Relaxed structures from a DFT study of interstitial Na at the C core of the basal 90° Shockley partial in SiC (P63mc)

They can include metastable forms and reference structures, such as a clean host or a free molecule. Learned potentials proposed many of the starting structures, and made any amorphous part.

The defect in the dipole's cell (C448NaSi448, net moment 1 μB), relaxed in r2SCAN:
897
Lattice="19.5527 -20.1928 -1.5565 17.7566 20.1928 1.5522 0 0 12.3107" pbc="T T T"
Si 8.968 -2.393 -0.186
C 8.887 -5.503 -0.067
C 17.575 -17.966 -0.012
Si 19.365 -17.342 -0.004
C 19.455 -15.449 -0.008
Si 15.941 -14.796 -0.01
Si 21.243 -14.824 -0.008
C 15.972 -12.904 -0.011
C 21.286 -12.92 -0.01
Si 14.209 -12.276 -0.012
Si 19.515 -12.289 -0.01
Si 24.853 -12.307 -0.016
C 14.206 -10.401 -0.013
C 19.522 -10.396 -0.011
C 24.866 -10.395 -0.012
Si 12.431 -9.79 -0.015
Si 17.745 -9.767 -0.011
Si 23.084 -9.755 -0.011
Si 28.433 -9.757 -0.014
C 12.412 -7.915 -0.021
C 17.722 -7.874 -0.011
C 23.076 -7.844 -0.009
C 28.442 -7.83 -0.008
Si 8.882 -7.354 -0.037
Si 14.173 -7.284 -0.014
Si 19.492 -7.242 -0.01
Si 24.858 -7.197 -0.008
Si 30.233 -7.204 -0.016
C 14.131 -5.405 -0.012
C 19.44 -5.352 -0.009
C 24.83 -5.285 -0.003
C 30.259 -5.288 -0.02
Si 10.643 -4.887 -0.023
Si 5.398 -4.823 -0.018
Si 15.878 -4.75 -0.009
Si 21.205 -4.707 -0.009
Si 32.079 -4.689 -0.011
Si 26.619 -4.618 0.031
C 10.65 -3.053 -0.016
C 5.471 -2.939 -0.011
C 15.778 -2.857 -0.004
C 21.092 -2.812 -0.012
C 32.16 -2.784 -0.016
Si 13.994 -2.254 -0.003
Si 3.77 -2.243 0.016
Si 19.275 -2.199 -0.007
Si 24.646 -2.116 0.012
Si 30.373 -2.107 -0.028
C 13.792 -0.362 0.018
C 19.067 -0.313 -0.003
C 36.003 -0.306 -0.004
C 26.565 -2.684 0.091
C 4.017 -0.35 0.084
Si 11.994 0.235 0.069
Si 5.873 0.245 0.154
Si 27.172 0.538 0.37
Si 9.399 0.216 1.205
C 8.063 -3.029 1.358
Si 25.082 0.535 1.403
C 8.964 2.104 1.423
C 20.224 -17.981 1.537
Si 22.028 -17.363 1.543
C 22.118 -15.465 1.534
C 16.806 -15.432 1.528
Si 18.585 -14.81 1.529
Si 23.918 -14.848 1.528
C 13.328 -12.882 1.528
C 18.626 -12.912 1.528
C 23.956 -12.936 1.525
Si 16.859 -12.282 1.527
Si 22.18 -12.294 1.528
C 11.55 -10.41 1.525
C 16.861 -10.398 1.527
C 22.192 -10.393 1.528
C 27.541 -10.405 1.525
Si 9.774 -9.808 1.522
Si 15.086 -9.777 1.526
Si 20.41 -9.762 1.529
Si 25.76 -9.753 1.527
C 9.765 -7.942 1.508
C 15.064 -7.893 1.523
C 20.393 -7.862 1.529
C 25.762 -7.831 1.53
Si 11.53 -7.325 1.523
Si 16.827 -7.258 1.527
Si 22.169 -7.226 1.53
Si 27.549 -7.186 1.536
C 6.253 -5.461 1.515
C 11.509 -5.462 1.525
C 16.775 -5.371 1.529
C 22.121 -5.331 1.531
C 27.557 -5.267 1.547
Si 8.024 -4.88 1.454
Si 13.243 -4.787 1.525
Si 18.53 -4.727 1.53
Si 23.894 -4.676 1.534
Si 29.384 -4.655 1.533
C 2.876 -2.876 1.545
C 13.168 -2.894 1.535
C 18.417 -2.834 1.531
C 23.779 -2.781 1.535
C 29.454 -2.759 1.534
Si 6.359 -2.364 1.526
Si 11.396 -2.309 1.521
Si 16.617 -2.217 1.537
Si 21.944 -2.175 1.532
Si 33.113 -2.173 1.528
C 21.699 -0.293 1.53
C 33.356 -0.282 1.502
Si 19.903 0.328 1.539
Si 35.155 0.336 1.526
Si 29.926 0.395 1.525
C 19.731 2.22 1.541
Si 10.748 2.768 1.531
Si 16.163 2.824 1.545
Si 21.475 2.865 1.539
Si 31.858 2.894 1.544
C 5.246 4.701 1.543
C 10.69 4.668 1.535
C 16.074 4.714 1.542
C 21.401 4.749 1.544
C 31.922 4.78 1.544
Si 7.05 5.318 1.521
Si 12.473 5.322 1.54
Si 17.844 5.356 1.542
Si 28.429 5.458 1.548
C 7.079 7.237 1.532
C 12.448 7.23 1.541
C 17.802 7.251 1.543
C 23.121 7.282 1.546
C 28.428 7.323 1.542
Si 10.657 7.86 1.541
Si 16.017 7.872 1.543
Si 21.345 7.886 1.544
Si 26.653 7.915 1.547
C 10.659 9.776 1.543
C 16.008 9.765 1.544
C 21.329 9.764 1.542
C 26.645 9.777 1.537
Si 14.23 10.404 1.545
Si 19.558 10.394 1.543
Si 24.868 10.382 1.539
C 24.866 12.25 1.534
C 14.25 12.309 1.547
C 19.569 12.284 1.544
Si 16.038 12.929 1.547
Si 21.343 12.894 1.542
C 16.092 14.822 1.55
C 21.381 14.775 1.544
Si 27.662 -2.092 1.608
C 11.152 -0.418 1.585
C 1.327 -0.32 1.557
C 16.399 -0.331 1.554
Si 3.126 0.304 1.581
Si 14.58 0.287 1.578
C 3.34 2.193 1.56
C 14.391 2.18 1.551
C 30.083 2.289 1.558
C 24.913 2.387 1.551
Si 5.163 2.801 1.554
Si 26.665 2.991 1.601
C 26.668 4.847 1.573
Si 23.151 5.404 1.55
Si 17.886 15.447 1.55
C 17.997 17.343 1.557
Si 16.249 17.994 1.553
C 28.155 -0.239 1.738
C 6.725 -0.527 1.759
C 8.261 -0.526 2.461
Si 8.801 -2.359 2.899
Si 8.882 -7.343 3.043
C 8.877 -5.482 3.015
Si 10.616 -4.833 3.045
C 10.571 -2.935 3.05
Si 24.687 -2.12 3.044
C 24.415 -0.237 3
C 30.817 -0.249 3.015
Si 22.561 0.36 3.048
Si 7.935 2.729 2.979
C 7.954 4.648 3.033
C 17.57 -17.965 3.068
Si 19.361 -17.34 3.071
C 19.452 -15.447 3.07
Si 15.951 -14.783 3.068
Si 21.24 -14.822 3.07
C 15.979 -12.897 3.068
C 21.285 -12.919 3.067
Si 14.211 -12.278 3.068
Si 19.513 -12.289 3.068
Si 24.856 -12.31 3.061
C 14.208 -10.404 3.066
C 19.521 -10.396 3.067
C 24.868 -10.397 3.066
Si 12.434 -9.795 3.063
Si 17.744 -9.768 3.066
Si 23.085 -9.756 3.067
Si 28.433 -9.757 3.066
C 12.419 -7.926 3.057
C 17.721 -7.874 3.066
C 23.077 -7.845 3.068
C 28.442 -7.829 3.075
Si 14.175 -7.285 3.06
Si 19.491 -7.243 3.067
Si 24.859 -7.199 3.069
Si 30.234 -7.204 3.076
C 14.134 -5.406 3.06
C 19.437 -5.353 3.069
C 24.833 -5.289 3.069
C 30.261 -5.289 3.085
Si 5.402 -4.823 3.064
Si 15.877 -4.748 3.067
Si 21.202 -4.709 3.069
Si 32.085 -4.697 3.075
Si 26.623 -4.62 3.076
C 5.486 -2.946 3.072
C 15.775 -2.853 3.073
C 21.084 -2.816 3.069
C 32.179 -2.803 3.079
C 26.573 -2.688 3.079
Si 3.773 -2.251 3.082
Si 13.985 -2.248 3.079
Si 19.27 -2.2 3.071
Si 30.411 -2.111 3.07
C 3.96 -0.354 3.115
C 13.706 -0.365 3.132
C 19.053 -0.315 3.07
C 35.991 -0.304 3.078
Si 0.491 0.322 3.098
Si 17.256 0.311 3.081
Si 32.56 0.361 3.053
C 6.06 2.131 3.074
C 11.665 2.121 3.087
C 17.078 2.205 3.08
C 22.359 2.247 3.08
C 32.709 2.255 3.077
C 27.528 2.377 3.148
Si 13.458 2.785 3.089
Si 18.833 2.844 3.077
Si 24.075 2.929 3.1
Si 34.484 2.871 3.078
Si 29.278 2.999 3.093
C 13.38 4.683 3.08
C 18.746 4.73 3.08
C 24.034 4.801 3.1
C 29.302 4.851 3.083
Si 9.757 5.284 3.07
Si 15.162 5.337 3.082
Si 20.506 5.374 3.082
Si 25.786 5.445 3.107
Si 31.073 5.436 3.082
C 9.761 7.212 3.078
C 15.126 7.24 3.082
C 20.466 7.262 3.082
C 25.772 7.311 3.09
Si 7.979 7.868 3.074
Si 13.337 7.863 3.083
Si 18.686 7.878 3.081
Si 23.997 7.903 3.085
Si 29.313 7.918 3.082
C 13.333 9.768 3.084
C 18.673 9.764 3.082
C 23.984 9.769 3.079
Si 11.553 10.422 3.083
Si 16.899 10.399 3.083
Si 22.212 10.388 3.08
C 11.568 12.344 3.086
C 16.917 12.296 3.085
C 22.215 12.268 3.08
Si 18.697 12.916 3.084
Si 23.989 12.864 3.073
Si 13.365 12.952 3.085
C 18.748 14.804 3.087
C 13.409 14.851 3.086
Si 20.53 15.423 3.086
Si 15.218 15.467 3.088
C 15.323 17.364 3.09
Si 18.899 17.978 3.098
Si 5.747 0.241 3.151
Si 11.829 0.221 3.176
Si 27.877 0.565 3.443
Si 8.319 0.217 4.272
Si 8.015 -4.876 4.55
C 8.047 -3.016 4.485
Si 29.969 0.54 4.473
C 8.79 2.08 4.507
C 20.224 -17.979 4.609
Si 22.03 -17.357 4.613
C 22.118 -15.463 4.607
C 16.805 -15.435 4.608
Si 23.916 -14.851 4.601
Si 18.585 -14.81 4.609
C 13.325 -12.889 4.607
C 18.625 -12.912 4.607
C 23.956 -12.938 4.6
Si 16.859 -12.282 4.607
Si 22.18 -12.296 4.605
C 11.551 -10.41 4.602
C 16.861 -10.397 4.606
C 22.192 -10.394 4.606
C 27.54 -10.407 4.602
Si 9.775 -9.809 4.597
Si 15.086 -9.775 4.604
Si 20.411 -9.762 4.606
Si 25.761 -9.752 4.605
C 9.766 -7.945 4.582
C 15.063 -7.891 4.602
C 20.394 -7.86 4.606
C 25.761 -7.829 4.609
Si 11.529 -7.324 4.587
Si 16.826 -7.258 4.604
Si 22.171 -7.223 4.607
Si 27.544 -7.178 4.614
C 6.253 -5.467 4.595
C 11.508 -5.458 4.578
C 16.774 -5.372 4.606
C 22.128 -5.325 4.607
C 27.534 -5.243 4.626
Si 13.251 -4.801 4.599
Si 18.53 -4.728 4.608
Si 23.906 -4.669 4.606
Si 29.338 -4.604 4.61
C 2.881 -2.869 4.621
C 13.187 -2.919 4.607
C 18.417 -2.834 4.61
C 23.813 -2.766 4.598
C 29.336 -2.631 4.606
Si 11.421 -2.37 4.616
Si 6.365 -2.303 4.606
Si 16.619 -2.218 4.612
Si 21.956 -2.173 4.601
Si 33.123 -2.174 4.61
C 1.349 -0.319 4.643
C 16.414 -0.331 4.618
C 21.7 -0.293 4.577
C 33.355 -0.283 4.608
Si 14.607 0.288 4.63
Si 19.902 0.328 4.597
Si 35.152 0.338 4.62
Si 25.122 0.387 4.599
C 3.36 2.188 4.639
C 14.405 2.181 4.618
C 19.726 2.22 4.614
C 24.961 2.285 4.632
C 30.141 2.391 4.621
Si 10.681 2.69 4.593
Si 5.191 2.784 4.636
Si 16.17 2.826 4.617
Si 21.468 2.865 4.615
Si 31.892 2.937 4.619
C 10.657 4.622 4.613
C 5.255 4.689 4.62
C 16.077 4.715 4.618
C 21.398 4.751 4.62
C 26.665 4.834 4.649
C 31.942 4.809 4.619
Si 7.061 5.299 4.592
Si 12.455 5.299 4.617
Si 17.846 5.357 4.619
Si 23.145 5.416 4.626
Si 28.429 5.447 4.631
C 7.083 7.225 4.608
C 12.439 7.217 4.619
C 17.803 7.251 4.62
C 23.117 7.29 4.623
C 28.428 7.316 4.623
Si 10.655 7.858 4.616
Si 16.018 7.872 4.62
Si 21.342 7.889 4.621
Si 26.654 7.914 4.626
C 10.659 9.775 4.62
C 16.008 9.765 4.621
C 21.328 9.766 4.619
C 26.645 9.774 4.615
Si 14.23 10.406 4.621
Si 19.557 10.395 4.621
Si 24.87 10.382 4.616
C 14.25 12.312 4.624
C 19.569 12.284 4.622
C 24.867 12.253 4.611
Si 16.038 12.93 4.624
Si 21.343 12.895 4.62
C 16.091 14.823 4.626
C 21.383 14.775 4.621
Si 17.885 15.449 4.627
C 17.995 17.346 4.634
Si 16.245 17.995 4.631
Si 27.382 -2.064 4.674
C 6.586 -0.408 4.69
Si 3.165 0.299 4.669
Si 26.671 2.973 4.675
C 11.036 -0.539 4.821
C 26.896 -0.233 4.799
C 9.49 -0.579 5.452
Si 8.969 -2.414 5.953
C 17.575 -17.966 6.143
Si 19.365 -17.342 6.15
C 19.455 -15.449 6.147
Si 15.941 -14.796 6.146
Si 21.243 -14.824 6.147
C 15.972 -12.904 6.145
C 21.286 -12.921 6.145
Si 14.209 -12.276 6.144
Si 19.515 -12.289 6.145
Si 24.854 -12.308 6.139
C 14.206 -10.401 6.142
C 19.522 -10.396 6.145
C 24.867 -10.397 6.143
Si 12.431 -9.791 6.14
Si 17.745 -9.767 6.144
Si 23.085 -9.755 6.144
Si 28.433 -9.758 6.141
C 12.412 -7.915 6.135
C 17.722 -7.874 6.143
C 23.077 -7.844 6.146
C 28.442 -7.83 6.148
Si 8.883 -7.355 6.118
Si 14.173 -7.285 6.141
Si 19.492 -7.242 6.145
Si 24.858 -7.198 6.147
Si 30.233 -7.204 6.139
C 8.888 -5.504 6.089
C 14.132 -5.406 6.143
C 19.44 -5.352 6.145
C 30.259 -5.288 6.135
Si 10.645 -4.891 6.132
Si 5.401 -4.818 6.131
Si 15.879 -4.751 6.146
Si 21.205 -4.707 6.145
Si 32.079 -4.689 6.144
C 10.655 -3.057 6.139
C 5.479 -2.932 6.132
C 21.092 -2.812 6.142
C 32.16 -2.784 6.14
Si 19.275 -2.199 6.146
Si 30.373 -2.107 6.127
C 19.069 -0.313 6.147
C 24.237 -0.261 6.103
C 30.639 -0.216 6.08
Si 22.495 0.35 6.128
Si 32.494 0.372 6.126
C 11.7 2.124 6.131
Si 7.94 2.726 6.094
Si 13.479 2.8 6.146
C 7.958 4.647 6.131
Si 9.759 5.29 6.143
Si 7.979 7.867 6.149
C 24.83 -5.286 6.152
Si 26.619 -4.618 6.187
C 15.78 -2.859 6.152
C 26.565 -2.684 6.247
Si 13.997 -2.257 6.152
Si 3.777 -2.24 6.165
Si 24.646 -2.116 6.167
C 13.797 -0.366 6.175
C 4.04 -0.348 6.227
C 36.003 -0.306 6.151
Si 12.003 0.231 6.21
Si 0.487 0.323 6.168
Si 17.262 0.311 6.155
C 6.092 2.139 6.189
C 17.077 2.203 6.158
C 22.349 2.246 6.15
C 32.696 2.256 6.156
C 27.516 2.354 6.227
Si 18.834 2.842 6.156
Si 24.069 2.934 6.154
Si 29.27 2.947 6.176
Si 34.479 2.867 6.16
C 13.389 4.691 6.156
C 18.746 4.729 6.158
C 24.031 4.803 6.158
C 29.295 4.821 6.169
Si 15.167 5.341 6.155
Si 20.506 5.373 6.159
Si 25.786 5.442 6.18
Si 31.066 5.424 6.16
C 9.762 7.214 6.154
C 15.128 7.241 6.158
C 20.466 7.261 6.16
C 25.772 7.31 6.167
Si 13.338 7.863 6.155
Si 18.687 7.878 6.159
Si 23.996 7.902 6.162
Si 29.313 7.919 6.159
C 13.335 9.766 6.159
C 18.673 9.764 6.16
C 23.984 9.769 6.156
Si 11.556 10.416 6.16
Si 16.899 10.4 6.16
Si 22.211 10.388 6.158
C 11.573 12.333 6.164
C 16.917 12.297 6.162
C 22.215 12.267 6.157
Si 13.367 12.949 6.165
Si 18.697 12.917 6.161
Si 23.989 12.861 6.151
C 13.415 14.847 6.168
C 18.749 14.806 6.164
Si 20.532 15.427 6.163
Si 15.221 15.465 6.167
C 15.329 17.362 6.17
Si 18.903 17.979 6.176
Si 5.913 0.245 6.277
Si 27.172 0.538 6.526
Si 9.346 0.153 7.218
C 8.062 -3.027 7.509
Si 8.024 -4.88 7.609
Si 25.082 0.534 7.558
C 8.973 2.086 7.56
Si 10.778 2.783 7.643
C 20.225 -17.982 7.691
Si 22.029 -17.365 7.695
C 22.119 -15.467 7.688
C 16.807 -15.432 7.684
Si 18.585 -14.81 7.685
Si 23.919 -14.849 7.682
C 13.328 -12.882 7.683
C 18.626 -12.913 7.684
C 23.956 -12.938 7.68
Si 16.86 -12.283 7.683
Si 22.18 -12.295 7.683
C 11.55 -10.409 7.681
C 16.862 -10.398 7.682
C 22.192 -10.393 7.683
C 27.541 -10.407 7.68
Si 9.774 -9.808 7.678
Si 15.087 -9.778 7.681
Si 20.41 -9.763 7.684
Si 25.76 -9.753 7.682
C 9.765 -7.941 7.665
C 15.065 -7.893 7.679
C 20.393 -7.862 7.684
C 25.762 -7.831 7.686
Si 11.53 -7.326 7.679
Si 16.828 -7.26 7.682
Si 22.169 -7.226 7.685
Si 27.549 -7.187 7.691
C 6.253 -5.459 7.668
C 11.509 -5.462 7.682
C 16.777 -5.374 7.683
C 22.121 -5.331 7.686
C 27.557 -5.268 7.702
Si 13.245 -4.792 7.68
Si 18.533 -4.729 7.684
Si 23.895 -4.676 7.689
Si 29.384 -4.656 7.688
C 2.878 -2.876 7.695
C 13.173 -2.898 7.692
C 18.423 -2.835 7.686
C 23.779 -2.781 7.69
C 29.453 -2.759 7.689
Si 6.354 -2.367 7.675
Si 11.399 -2.316 7.676
Si 16.626 -2.221 7.689
Si 21.944 -2.176 7.687
Si 33.113 -2.173 7.683
C 11.165 -0.415 7.737
C 1.33 -0.32 7.706
C 16.421 -0.333 7.702
C 21.699 -0.293 7.684
C 33.356 -0.282 7.657
Si 3.131 0.303 7.722
Si 14.622 0.289 7.708
Si 19.903 0.328 7.692
Si 35.156 0.336 7.68
Si 29.926 0.395 7.68
C 3.342 2.192 7.708
C 14.398 2.179 7.699
C 19.73 2.22 7.695
C 30.083 2.289 7.714
C 24.913 2.386 7.706
Si 5.165 2.799 7.697
Si 16.17 2.827 7.696
Si 21.475 2.865 7.694
Si 31.858 2.894 7.7
C 5.248 4.698 7.696
C 10.695 4.669 7.687
C 16.076 4.716 7.696
C 21.4 4.749 7.699
C 26.667 4.847 7.728
C 31.922 4.78 7.699
Si 7.051 5.313 7.667
Si 12.48 5.326 7.693
Si 17.846 5.357 7.696
Si 23.151 5.403 7.706
Si 28.429 5.458 7.703
C 7.081 7.233 7.684
C 12.449 7.232 7.697
C 17.803 7.251 7.698
C 23.121 7.282 7.702
C 28.428 7.323 7.698
Si 10.658 7.858 7.694
Si 16.018 7.873 7.697
Si 21.345 7.886 7.699
Si 26.653 7.915 7.703
C 10.659 9.774 7.698
C 16.008 9.766 7.699
C 21.329 9.764 7.697
C 26.645 9.777 7.693
Si 14.23 10.405 7.699
Si 19.558 10.395 7.698
Si 24.868 10.381 7.694
C 24.866 12.249 7.689
C 14.25 12.309 7.702
C 19.57 12.285 7.7
Si 16.038 12.93 7.702
Si 21.344 12.895 7.697
C 16.092 14.822 7.705
C 21.384 14.776 7.697
Si 17.886 15.448 7.705
C 17.997 17.343 7.711
Si 16.249 17.994 7.708
Si 27.662 -2.092 7.763
Si 26.665 2.991 7.757
C 6.714 -0.531 7.912
C 28.155 -0.239 7.893
C 8.222 -0.523 8.615
Si 8.789 -2.354 9.057
Si 7.89 2.743 9.144
C 17.571 -17.965 9.223
Si 19.362 -17.342 9.226
C 19.452 -15.448 9.225
Si 15.952 -14.783 9.223
Si 21.241 -14.824 9.225
C 15.979 -12.897 9.223
C 21.285 -12.92 9.222
Si 14.211 -12.278 9.223
Si 19.514 -12.289 9.223
Si 24.855 -12.309 9.217
C 14.208 -10.404 9.221
C 19.522 -10.396 9.223
C 24.867 -10.397 9.221
Si 12.434 -9.795 9.219
Si 17.744 -9.768 9.222
Si 23.085 -9.756 9.222
Si 28.432 -9.757 9.221
C 12.419 -7.925 9.213
C 17.721 -7.875 9.222
C 23.077 -7.845 9.223
C 28.441 -7.83 9.23
Si 8.881 -7.341 9.199
Si 14.176 -7.286 9.216
Si 19.491 -7.243 9.223
Si 24.859 -7.199 9.224
Si 30.234 -7.204 9.232
C 8.875 -5.477 9.173
C 14.137 -5.406 9.216
C 19.438 -5.353 9.225
C 24.833 -5.289 9.224
C 30.261 -5.289 9.24
Si 5.399 -4.828 9.217
Si 10.614 -4.83 9.201
Si 15.884 -4.755 9.223
Si 21.203 -4.709 9.224
Si 32.085 -4.697 9.23
Si 26.622 -4.62 9.231
C 5.48 -2.951 9.223
C 10.565 -2.93 9.205
C 15.791 -2.863 9.228
C 21.086 -2.817 9.225
C 32.18 -2.803 9.235
C 26.573 -2.688 9.234
Si 3.767 -2.254 9.235
Si 14.011 -2.277 9.232
Si 19.273 -2.201 9.227
Si 24.686 -2.12 9.199
Si 30.411 -2.111 9.226
C 19.057 -0.316 9.225
C 35.992 -0.304 9.232
C 24.414 -0.237 9.156
C 30.818 -0.249 9.171
Si 0.493 0.321 9.25
Si 17.265 0.312 9.237
Si 22.56 0.359 9.203
Si 32.561 0.361 9.208
C 6.041 2.126 9.23
C 17.079 2.205 9.235
C 22.358 2.246 9.235
C 32.709 2.255 9.233
Si 13.49 2.804 9.244
Si 18.834 2.845 9.232
Si 34.485 2.871 9.233
Si 29.278 2.999 9.248
C 7.952 4.65 9.187
C 13.391 4.694 9.236
C 18.747 4.731 9.235
C 29.302 4.851 9.238
Si 9.757 5.284 9.221
Si 15.171 5.345 9.237
Si 20.506 5.374 9.237
Si 31.073 5.436 9.238
C 9.762 7.209 9.232
C 15.129 7.244 9.237
C 20.466 7.262 9.237
C 25.772 7.311 9.246
Si 7.979 7.866 9.227
Si 13.34 7.868 9.237
Si 18.687 7.879 9.236
Si 23.996 7.903 9.24
Si 29.313 7.918 9.237
C 13.334 9.771 9.239
C 18.673 9.765 9.237
C 23.984 9.769 9.234
Si 11.553 10.422 9.238
Si 16.899 10.4 9.238
Si 22.211 10.388 9.236
C 11.568 12.344 9.241
C 16.917 12.297 9.24
C 22.215 12.268 9.235
Si 18.697 12.916 9.239
Si 23.989 12.865 9.227
Si 13.365 12.952 9.24
C 18.748 14.805 9.242
C 13.409 14.851 9.241
Si 20.531 15.423 9.239
Si 15.218 15.467 9.243
C 15.323 17.364 9.245
Si 18.9 17.978 9.249
C 3.942 -0.357 9.265
C 13.803 -0.389 9.276
Si 5.716 0.237 9.288
Si 12.04 0.175 9.295
C 11.719 2.13 9.251
C 27.527 2.377 9.303
Si 24.075 2.929 9.256
C 24.034 4.801 9.255
Si 25.786 5.445 9.262
Na 9.899 0.878 9.353
Si 27.877 0.565 9.599
C 8.041 -3.002 10.65
Si 8.147 0.185 10.589
Si 29.969 0.54 10.628
C 9.766 -7.944 10.737
Si 11.529 -7.322 10.742
C 11.507 -5.455 10.733
Si 8.014 -4.87 10.709
C 21.699 -0.293 10.734
C 8.719 2.107 10.707
C 20.223 -17.98 10.766
Si 22.029 -17.357 10.772
C 22.117 -15.463 10.763
C 16.805 -15.435 10.763
Si 23.916 -14.85 10.759
Si 18.586 -14.81 10.764
C 13.325 -12.889 10.762
C 18.625 -12.913 10.763
C 23.956 -12.937 10.756
Si 16.859 -12.282 10.763
Si 22.18 -12.295 10.76
C 11.551 -10.409 10.757
C 16.861 -10.397 10.762
C 22.192 -10.394 10.761
C 27.539 -10.405 10.757
Si 9.775 -9.809 10.752
Si 15.087 -9.775 10.759
Si 20.411 -9.762 10.761
Si 25.76 -9.751 10.76
C 15.064 -7.891 10.758
C 20.394 -7.86 10.762
C 25.761 -7.828 10.764
Si 16.827 -7.259 10.761
Si 22.171 -7.223 10.762
Si 27.544 -7.177 10.769
C 6.252 -5.464 10.752
C 16.776 -5.374 10.763
C 22.128 -5.325 10.763
C 27.534 -5.243 10.781
Si 13.251 -4.8 10.755
Si 18.532 -4.729 10.764
Si 23.906 -4.669 10.762
Si 29.338 -4.604 10.765
C 2.88 -2.87 10.778
C 13.187 -2.916 10.759
C 18.421 -2.836 10.767
C 23.813 -2.766 10.754
C 29.336 -2.631 10.761
Si 11.416 -2.367 10.774
Si 6.34 -2.333 10.768
Si 16.625 -2.221 10.771
Si 21.956 -2.174 10.757
Si 33.124 -2.174 10.765
Si 27.382 -2.064 10.829
C 1.344 -0.321 10.799
C 16.429 -0.333 10.779
C 33.356 -0.283 10.763
Si 3.155 0.297 10.826
Si 14.638 0.291 10.805
Si 19.901 0.327 10.756
Si 35.153 0.337 10.775
Si 25.122 0.387 10.755
C 3.354 2.186 10.795
C 14.413 2.182 10.779
C 19.726 2.22 10.77
C 24.96 2.285 10.787
C 30.141 2.391 10.777
Si 5.179 2.784 10.798
Si 10.738 2.763 10.81
Si 16.177 2.829 10.777
Si 21.468 2.865 10.771
Si 31.892 2.937 10.774
Si 26.671 2.973 10.83
C 5.254 4.688 10.776
C 10.665 4.651 10.775
C 16.08 4.717 10.775
C 21.398 4.751 10.776
C 26.665 4.834 10.804
C 31.942 4.809 10.775
Si 7.058 5.303 10.752
Si 12.47 5.315 10.775
Si 17.849 5.359 10.775
Si 23.145 5.416 10.782
Si 28.429 5.447 10.786
C 7.083 7.227 10.763
C 12.443 7.225 10.774
C 17.804 7.253 10.776
C 23.117 7.29 10.779
C 28.428 7.317 10.778
Si 10.655 7.86 10.772
Si 16.019 7.874 10.776
Si 21.342 7.89 10.777
Si 26.654 7.914 10.781
C 10.659 9.775 10.775
C 16.008 9.767 10.777
C 21.328 9.766 10.775
C 26.645 9.775 10.77
Si 14.231 10.407 10.777
Si 19.557 10.395 10.776
Si 24.869 10.383 10.772
C 14.25 12.312 10.779
C 19.568 12.284 10.777
C 24.866 12.255 10.766
Si 16.038 12.931 10.779
Si 21.342 12.894 10.775
C 16.092 14.823 10.781
C 21.381 14.773 10.776
Si 17.886 15.449 10.782
C 17.996 17.347 10.788
Si 16.246 17.994 10.786
C 6.477 -0.44 10.863
C 11.063 -0.534 10.972
C 26.895 -0.233 10.954
C 9.457 -0.548 11.669
C 30.639 -0.216 12.235
C 24.237 -0.261 12.259
Si 0.486 0.323 12.327
Si 17.259 0.311 12.322
Si 22.495 0.35 12.284
Si 32.494 0.372 12.281
C 11.703 2.134 12.317
C 17.077 2.204 12.318
C 22.349 2.246 12.306
C 32.697 2.256 12.311
Si 7.918 2.744 12.283
Si 13.484 2.803 12.314
Si 18.834 2.842 12.314
Si 24.069 2.934 12.309
Si 29.27 2.947 12.331
Si 34.479 2.866 12.315
C 7.952 4.66 12.294
C 13.391 4.694 12.312
C 18.746 4.729 12.314
C 24.031 4.803 12.314
C 29.295 4.821 12.324
Si 9.755 5.3 12.314
Si 15.17 5.343 12.313
Si 20.506 5.373 12.315
Si 25.786 5.442 12.336
Si 31.066 5.424 12.316
C 9.761 7.219 12.311
C 15.129 7.243 12.313
C 20.466 7.261 12.315
C 25.772 7.31 12.322
Si 7.977 7.87 12.306
Si 13.34 7.866 12.314
Si 18.687 7.878 12.315
Si 23.996 7.902 12.318
Si 29.313 7.92 12.315
C 13.335 9.768 12.315
C 18.673 9.764 12.315
C 23.984 9.769 12.312
Si 11.556 10.417 12.315
Si 16.899 10.4 12.316
Si 22.211 10.388 12.313
C 11.573 12.333 12.319
C 16.916 12.297 12.318
C 22.215 12.268 12.313
Si 13.368 12.949 12.32
Si 18.697 12.917 12.317
Si 23.989 12.862 12.307
C 13.415 14.847 12.323
C 18.748 14.806 12.32
Si 20.531 15.425 12.319
Si 15.221 15.465 12.322
C 15.33 17.362 12.325
Si 18.901 17.978 12.332
C 6.075 2.138 12.352
C 27.516 2.354 12.382
